Relaxed structures from a DFT study of SiCl2 adsorbed on Ni/Si-terminated NiSi(111)

They can include metastable forms and reference structures, such as a clean host or a free molecule. Learned potentials proposed many of the starting structures, and made any amorphous part.

A slab (Cl2Ni42Si49), relaxed in rev-vdW-DF2 with the first 51 atoms held:
93
Lattice="12.2077 0 0 -3.6401 9.4845 0 0 0 25" pbc="T T F"
Si 10.925 0.632 6
Si 5.643 3.794 6
Si 0.36 6.955 6
Ni 10.224 2.833 6.214
Ni 4.942 5.995 6.214
Ni -0.341 9.156 6.214
Si 5.426 0.475 6.349
Si 0.144 3.637 6.349
Si 7.069 6.798 6.349
Si 1.746 1.488 6.425
Si 8.671 4.65 6.425
Si 3.389 7.811 6.425
Ni 3.874 2.291 6.56
Ni -1.409 5.453 6.56
Ni 5.516 8.614 6.56
Si 8.455 1.331 6.774
Si 3.172 4.492 6.774
Si -2.11 7.654 6.774
Ni 6.365 2.25 7.511
Ni 1.083 5.412 7.511
Ni 8.008 8.573 7.511
Ni -0.119 1.743 7.78
Ni 6.806 4.905 7.78
Ni 1.523 8.066 7.78
Si 9.998 2.662 8.517
Si 4.716 5.824 8.517
Si -0.567 8.985 8.517
Ni 2.372 1.702 8.731
Ni 9.297 4.863 8.731
Ni 4.015 8.025 8.731
Si 6.102 0.357 8.942
Si 4.499 2.505 8.866
Si 0.82 3.518 8.942
Si -0.783 5.667 8.866
Si 7.745 6.68 8.942
Si 6.142 8.828 8.866
Ni 8.229 1.16 9.077
Ni 2.947 4.321 9.077
Ni -2.336 7.483 9.077
Si 0.603 0.2 9.291
Si 7.528 3.361 9.291
Si 2.246 6.522 9.291
Ni 10.721 1.119 10.028
Ni 5.438 4.28 10.028
Ni 0.156 7.441 10.028
Ni 4.236 0.612 10.296
Ni -1.046 3.773 10.296
Ni 5.879 6.934 10.296
Si 2.147 1.531 11.033
Si 9.072 4.692 11.033
Si 3.789 7.854 11.033
Ni 1.451 3.72 11.216
Ni 8.361 6.889 11.235
Ni 6.713 0.562 11.259
Si 8.858 1.335 11.416
Si 3.587 4.517 11.416
Si -1.716 7.662 11.399
Si 5.172 2.377 11.471
Si -0.104 5.525 11.471
Si 6.827 8.691 11.507
Ni 0.396 0.032 11.608
Ni 7.304 3.168 11.584
Ni 2.03 6.327 11.571
Si -0.323 2.238 11.784
Si 6.611 5.391 11.795
Si 1.333 8.544 11.778
Ni 9.752 3.13 12.538
Ni -0.804 9.438 12.538
Ni 4.494 6.309 12.553
Ni 3.281 2.613 12.82
Ni -1.992 5.743 12.832
Ni 4.939 8.936 12.874
Si 1.275 3.446 13.611
Si 8.23 6.628 13.64
Si 6.531 0.28 13.668
Ni 5.711 2.512 13.707
Ni 0.452 5.667 13.694
Ni 7.413 8.861 13.748
Si 7.849 3.192 13.939
Si 2.581 6.339 13.938
Si -1.062 7.513 13.948
Si 9.49 1.237 14.049
Ni -0.532 1.872 13.953
Si 4.226 4.388 14.021
Ni 6.437 5.027 13.987
Ni 1.141 8.168 13.955
Si 0.99 0.107 14.097
Si 4.139 0.931 14.244
Si -1.086 4.064 14.232
Si 5.877 7.239 14.233
Si 2.45 0.798 15.9
Cl 2.064 2.599 16.881
Cl -1.003 8.871 17.415

A slab (Cl2Ni42Si49), relaxed in rev-vdW-DF2 with the first 51 atoms held:
93
Lattice="12.2077 0 0 -3.6401 9.4845 0 0 0 25" pbc="T T F"
Si 10.925 0.632 6
Si 5.643 3.794 6
Si 0.36 6.955 6
Ni 10.224 2.833 6.214
Ni 4.942 5.995 6.214
Ni -0.341 9.156 6.214
Si 5.426 0.475 6.349
Si 0.144 3.637 6.349
Si 7.069 6.798 6.349
Si 1.746 1.488 6.425
Si 8.671 4.65 6.425
Si 3.389 7.811 6.425
Ni 3.874 2.291 6.56
Ni -1.409 5.453 6.56
Ni 5.516 8.614 6.56
Si 8.455 1.331 6.774
Si 3.172 4.492 6.774
Si -2.11 7.654 6.774
Ni 6.365 2.25 7.511
Ni 1.083 5.412 7.511
Ni 8.008 8.573 7.511
Ni -0.119 1.743 7.78
Ni 6.806 4.905 7.78
Ni 1.523 8.066 7.78
Si 9.998 2.662 8.517
Si 4.716 5.824 8.517
Si -0.567 8.985 8.517
Ni 2.372 1.702 8.731
Ni 9.297 4.863 8.731
Ni 4.015 8.025 8.731
Si 6.102 0.357 8.942
Si 4.499 2.505 8.866
Si 0.82 3.518 8.942
Si -0.783 5.667 8.866
Si 7.745 6.68 8.942
Si 6.142 8.828 8.866
Ni 8.229 1.16 9.077
Ni 2.947 4.321 9.077
Ni -2.336 7.483 9.077
Si 0.603 0.2 9.291
Si 7.528 3.361 9.291
Si 2.246 6.522 9.291
Ni 10.721 1.119 10.028
Ni 5.438 4.28 10.028
Ni 0.156 7.441 10.028
Ni 4.236 0.612 10.296
Ni -1.046 3.773 10.296
Ni 5.879 6.934 10.296
Si 2.147 1.531 11.033
Si 9.072 4.692 11.033
Si 3.789 7.854 11.033
Ni 6.724 0.559 11.235
Ni 1.428 3.722 11.237
Ni 8.357 6.884 11.249
Si 8.858 1.356 11.405
Si 3.572 4.493 11.419
Si -1.714 7.681 11.405
Si 5.166 2.37 11.496
Si -0.114 5.542 11.464
Si 6.799 8.695 11.454
Ni 0.37 0.023 11.587
Ni 7.312 3.167 11.584
Ni 2.021 6.325 11.582
Si -0.329 2.232 11.798
Si 6.597 5.38 11.798
Si 1.329 8.547 11.788
Ni 4.481 6.289 12.534
Ni -0.787 9.456 12.529
Ni 9.772 3.139 12.594
Ni -2.006 5.8 12.82
Ni 3.268 2.612 12.866
Ni 4.93 8.925 12.859
Si 6.554 0.275 13.638
Si 1.217 3.443 13.617
Si 8.189 6.545 13.648
Ni 5.727 2.507 13.723
Ni 0.437 5.68 13.693
Ni 7.385 8.765 13.655
Si 2.575 6.34 13.943
Si -2.687 9.438 13.939
Si 9.524 1.205 13.952
Ni -0.476 1.76 14.026
Si 7.857 3.216 13.956
Si 4.201 4.39 14.039
Ni 6.406 5.004 13.989
Si -1.044 7.553 14.031
Ni 1.156 8.173 13.978
Si 4.195 0.898 14.228
Si 5.834 7.208 14.222
Si -1.188 4.208 14.288
Si -0.903 2.702 16.035
Cl 9.73 2.252 17.317
Cl 0.715 3.089 17.276

A slab (Cl2Ni42Si49), relaxed in rev-vdW-DF2 with the first 51 atoms held:
93
Lattice="12.2077 0 0 -3.6401 9.4845 0 0 0 25" pbc="T T F"
Si 10.925 0.632 6
Si 5.643 3.794 6
Si 0.36 6.955 6
Ni 10.224 2.833 6.214
Ni 4.942 5.995 6.214
Ni -0.341 9.156 6.214
Si 5.426 0.475 6.349
Si 0.144 3.637 6.349
Si 7.069 6.798 6.349
Si 1.746 1.488 6.425
Si 8.671 4.65 6.425
Si 3.389 7.811 6.425
Ni 3.874 2.291 6.56
Ni -1.409 5.453 6.56
Ni 5.516 8.614 6.56
Si 8.455 1.331 6.774
Si 3.172 4.492 6.774
Si -2.11 7.654 6.774
Ni 6.365 2.25 7.511
Ni 1.083 5.412 7.511
Ni 8.008 8.573 7.511
Ni -0.119 1.743 7.78
Ni 6.806 4.905 7.78
Ni 1.523 8.066 7.78
Si 9.998 2.662 8.517
Si 4.716 5.824 8.517
Si -0.567 8.985 8.517
Ni 2.372 1.702 8.731
Ni 9.297 4.863 8.731
Ni 4.015 8.025 8.731
Si 6.102 0.357 8.942
Si 4.499 2.505 8.866
Si 0.82 3.518 8.942
Si -0.783 5.667 8.866
Si 7.745 6.68 8.942
Si 6.142 8.828 8.866
Ni 8.229 1.16 9.077
Ni 2.947 4.321 9.077
Ni -2.336 7.483 9.077
Si 0.603 0.2 9.291
Si 7.528 3.361 9.291
Si 2.246 6.522 9.291
Ni 10.721 1.119 10.028
Ni 5.438 4.28 10.028
Ni 0.156 7.441 10.028
Ni 4.236 0.612 10.296
Ni -1.046 3.773 10.296
Ni 5.879 6.934 10.296
Si 2.147 1.531 11.033
Si 9.072 4.692 11.033
Si 3.789 7.854 11.033
Ni 1.447 3.725 11.219
Ni 6.719 0.545 11.251
Ni 8.365 6.902 11.253
Si 8.862 1.335 11.42
Si 5.176 2.368 11.449
Si 3.575 4.505 11.431
Si -1.695 7.671 11.42
Si -0.098 5.521 11.488
Si 6.817 8.71 11.466
Ni 0.382 0.009 11.586
Ni 7.327 3.16 11.575
Ni 2.036 6.33 11.58
Si 6.647 5.381 11.73
Si -0.294 2.234 11.793
Si 1.285 8.555 11.793
Ni 9.806 3.129 12.525
Ni 4.461 6.266 12.614
Ni -0.827 9.477 12.553
Ni 3.299 2.609 12.847
Ni -1.974 5.764 12.844
Ni 4.925 8.918 12.853
Si 6.524 0.208 13.645
Si 1.299 3.481 13.632
Ni 5.811 2.454 13.659
Ni 0.469 5.726 13.712
Si 8.243 6.589 13.666
Ni 7.37 8.824 13.712
Si 7.935 3.124 13.946
Ni 6.55 4.951 13.888
Si 2.531 6.78 13.876
Si 0.925 0.068 13.952
Si 9.535 1.212 14.023
Ni -0.485 1.872 13.984
Si 4.398 4.228 14.012
Ni 0.976 8.317 13.997
Si 5.886 7.194 14.135
Si -1.142 7.563 14.052
Si -1.051 4.081 14.231
Si 4.168 1.006 14.259
Si 3.395 5.562 15.633
Cl 5.063 6.947 16.37
Cl 2.479 5.043 17.408

A slab (Cl2Ni42Si49), relaxed in rev-vdW-DF2 with the first 51 atoms held:
93
Lattice="12.2077 0 0 -3.6401 9.4845 0 0 0 25" pbc="T T F"
Si 10.925 0.632 6
Si 5.643 3.794 6
Si 0.36 6.955 6
Ni 10.224 2.833 6.214
Ni 4.942 5.995 6.214
Ni -0.341 9.156 6.214
Si 5.426 0.475 6.349
Si 0.144 3.637 6.349
Si 7.069 6.798 6.349
Si 1.746 1.488 6.425
Si 8.671 4.65 6.425
Si 3.389 7.811 6.425
Ni 3.874 2.291 6.56
Ni -1.409 5.453 6.56
Ni 5.516 8.614 6.56
Si 8.455 1.331 6.774
Si 3.172 4.492 6.774
Si -2.11 7.654 6.774
Ni 6.365 2.25 7.511
Ni 1.083 5.412 7.511
Ni 8.008 8.573 7.511
Ni -0.119 1.743 7.78
Ni 6.806 4.905 7.78
Ni 1.523 8.066 7.78
Si 9.998 2.662 8.517
Si 4.716 5.824 8.517
Si -0.567 8.985 8.517
Ni 2.372 1.702 8.731
Ni 9.297 4.863 8.731
Ni 4.015 8.025 8.731
Si 6.102 0.357 8.942
Si 4.499 2.505 8.866
Si 0.82 3.518 8.942
Si -0.783 5.667 8.866
Si 7.745 6.68 8.942
Si 6.142 8.828 8.866
Ni 8.229 1.16 9.077
Ni 2.947 4.321 9.077
Ni -2.336 7.483 9.077
Si 0.603 0.2 9.291
Si 7.528 3.361 9.291
Si 2.246 6.522 9.291
Ni 10.721 1.119 10.028
Ni 5.438 4.28 10.028
Ni 0.156 7.441 10.028
Ni 4.236 0.612 10.296
Ni -1.046 3.773 10.296
Ni 5.879 6.934 10.296
Si 2.147 1.531 11.033
Si 9.072 4.692 11.033
Si 3.789 7.854 11.033
Ni 6.714 0.541 11.235
Ni 1.444 3.722 11.232
Ni 8.373 6.885 11.206
Si 8.856 1.337 11.421
Si 3.59 4.513 11.434
Si -1.692 7.646 11.433
Si 5.184 2.371 11.457
Si -0.093 5.513 11.547
Ni 2.028 6.306 11.547
Si 6.803 8.685 11.502
Ni 7.317 3.166 11.575
Ni -3.262 9.481 11.572
Si -0.339 2.21 11.769
Si 6.636 5.394 11.785
Si 1.279 8.541 11.798
Ni 9.774 3.146 12.545
Ni 4.498 6.298 12.597
Ni -0.834 9.47 12.565
Ni 3.302 2.612 12.801
Ni -1.937 5.757 12.917
Ni 4.9 8.928 12.887
Si 6.522 0.331 13.63
Si 1.258 3.296 13.576
Si 8.219 6.622 13.606
Ni 5.738 2.551 13.695
Si 2.644 6.968 13.684
Ni 7.335 8.852 13.73
Si 7.879 3.219 13.948
Ni 0.682 5.625 13.886
Si 0.892 0.046 13.954
Si 9.47 1.25 14.035
Ni -0.535 1.858 13.966
Ni 6.465 5.034 13.98
Ni 0.993 8.357 14.028
Si 4.283 4.359 14.051
Si -1.12 7.569 14.066
Si 4.138 1.045 14.257
Si -1.063 4.073 14.266
Si 5.87 7.217 14.295
Si 2.407 4.958 15.389
Cl 1.957 3.388 16.726
Cl 3.015 6.467 16.759

A slab (Cl2Ni42Si49), relaxed in rev-vdW-DF2 with the first 51 atoms held:
93
Lattice="12.2077 0 0 -3.6401 9.4845 0 0 0 25" pbc="T T F"
Si 10.925 0.632 6
Si 5.643 3.794 6
Si 0.36 6.955 6
Ni 10.224 2.833 6.214
Ni 4.942 5.995 6.214
Ni -0.341 9.156 6.214
Si 5.426 0.475 6.349
Si 0.144 3.637 6.349
Si 7.069 6.798 6.349
Si 1.746 1.488 6.425
Si 8.671 4.65 6.425
Si 3.389 7.811 6.425
Ni 3.874 2.291 6.56
Ni -1.409 5.453 6.56
Ni 5.516 8.614 6.56
Si 8.455 1.331 6.774
Si 3.172 4.492 6.774
Si -2.11 7.654 6.774
Ni 6.365 2.25 7.511
Ni 1.083 5.412 7.511
Ni 8.008 8.573 7.511
Ni -0.119 1.743 7.78
Ni 6.806 4.905 7.78
Ni 1.523 8.066 7.78
Si 9.998 2.662 8.517
Si 4.716 5.824 8.517
Si -0.567 8.985 8.517
Ni 2.372 1.702 8.731
Ni 9.297 4.863 8.731
Ni 4.015 8.025 8.731
Si 6.102 0.357 8.942
Si 4.499 2.505 8.866
Si 0.82 3.518 8.942
Si -0.783 5.667 8.866
Si 7.745 6.68 8.942
Si 6.142 8.828 8.866
Ni 8.229 1.16 9.077
Ni 2.947 4.321 9.077
Ni -2.336 7.483 9.077
Si 0.603 0.2 9.291
Si 7.528 3.361 9.291
Si 2.246 6.522 9.291
Ni 10.721 1.119 10.028
Ni 5.438 4.28 10.028
Ni 0.156 7.441 10.028
Ni 4.236 0.612 10.296
Ni -1.046 3.773 10.296
Ni 5.879 6.934 10.296
Si 2.147 1.531 11.033
Si 9.072 4.692 11.033
Si 3.789 7.854 11.033
Ni 6.729 0.554 11.208
Ni 1.439 3.732 11.228
Ni 8.379 6.892 11.21
Si 8.86 1.343 11.415
Si 3.545 4.536 11.401
Si -1.7 7.663 11.4
Si 5.165 2.38 11.453
Si -0.077 5.537 11.506
Si 6.81 8.682 11.502
Ni 0.375 0.012 11.587
Ni 7.311 3.17 11.575
Ni 2.051 6.361 11.615
Si -0.31 2.232 11.785
Si 6.656 5.396 11.762
Si 1.305 8.544 11.786
Ni 9.781 3.126 12.525
Ni -0.808 9.463 12.536
Ni 4.534 6.248 12.562
Ni 3.302 2.622 12.854
Ni -1.966 5.751 12.853
Ni 4.923 8.903 12.889
Si 6.521 0.36 13.539
Si 1.258 3.42 13.606
Si 8.209 6.598 13.596
Ni 5.754 2.499 13.691
Ni 7.354 8.814 13.728
Ni 0.42 5.643 13.826
Ni 6.515 4.991 13.938
Si 0.926 0.033 13.953
Si 9.533 1.239 14.039
Ni -0.482 1.845 13.973
Si 7.901 3.15 13.961
Si 4.35 4.31 13.984
Si -1.107 7.567 13.978
Ni 1.095 8.205 13.984
Si 3.424 7.5 14.12
Si 4.147 0.934 14.257
Si -1.115 4.029 14.27
Si 5.9 7.187 14.466
Si 1.815 6.351 15.354
Cl 3.558 4.519 16.03
Cl 1.477 6.776 17.355
